Relaxed crystal structures

ZrNiSi2 (P4/nmm), relaxed in r2SCAN:
{"group": "P4/nmm", "origin": 2, "cell": {"a": 3.664, "c": 9.045}, "sites": [["Zr", "2c", 0.25, 0.25, 0.2368], ["Ni", "2b", 0.75, 0.25, 0.5], ["Si", "2a", 0.75, 0.25, 0], ["Si", "2c", 0.25, 0.25, 0.6524]]}

ZrTaRu2 (Fm-3m), relaxed in r2SCAN:
{"group": "Fm-3m", "cell": {"a": 6.407}, "sites": [["Zr", "4a", 0, 0, 0], ["Ta", "4b", 0.5, 0.5, 0.5], ["Ru", "8c", 0.25, 0.25, 0.25]]}

Ni2ZrSi (P63/mmc), relaxed in r2SCAN:
{"group": "P6_3/mmc", "cell": {"a": 3.948, "c": 8.135}, "sites": [["Ni", "4f", "1/3", "2/3", 0.58], ["Zr", "2c", "1/3", "2/3", 0.25], ["Si", "2a", 0, 0, 0]]}

MgZrRu2 (Fm-3m), relaxed in r2SCAN:
{"group": "Fm-3m", "cell": {"a": 6.349}, "sites": [["Zr", "4a", 0, 0, 0], ["Mg", "4b", 0.5, 0.5, 0.5], ["Ru", "8c", 0.25, 0.25, 0.25]]}

MgZrRh2 (Fm-3m), relaxed in r2SCAN:
{"group": "Fm-3m", "cell": {"a": 6.367}, "sites": [["Zr", "4a", 0, 0, 0], ["Mg", "4b", 0.5, 0.5, 0.5], ["Rh", "8c", 0.25, 0.25, 0.25]]}

MgZrRh2 (Fm-3m), relaxed in PBEsol:
{"group": "Fm-3m", "cell": {"a": 6.33}, "sites": [["Zr", "4a", 0, 0, 0], ["Mg", "4b", 0.5, 0.5, 0.5], ["Rh", "8c", 0.25, 0.25, 0.25]]}

MgZrRh2 (P4/mmm), relaxed in r2SCAN:
{"group": "P4/mmm", "cell": {"a": 3.239, "c": 6.224}, "sites": [["Zr", "1a", 0, 0, 0], ["Mg", "1b", 0, 0, 0.5], ["Rh", "2h", 0.5, 0.5, 0.2486]]}

MgZrRh2 (P63/mmc), relaxed in r2SCAN:
{"group": "P6_3/mmc", "cell": {"a": 4.28, "c": 8.613}, "sites": [["Rh", "4f", "1/3", "2/3", 0.5966], ["Zr", "2c", "1/3", "2/3", 0.25], ["Mg", "2a", 0, 0, 0]]}
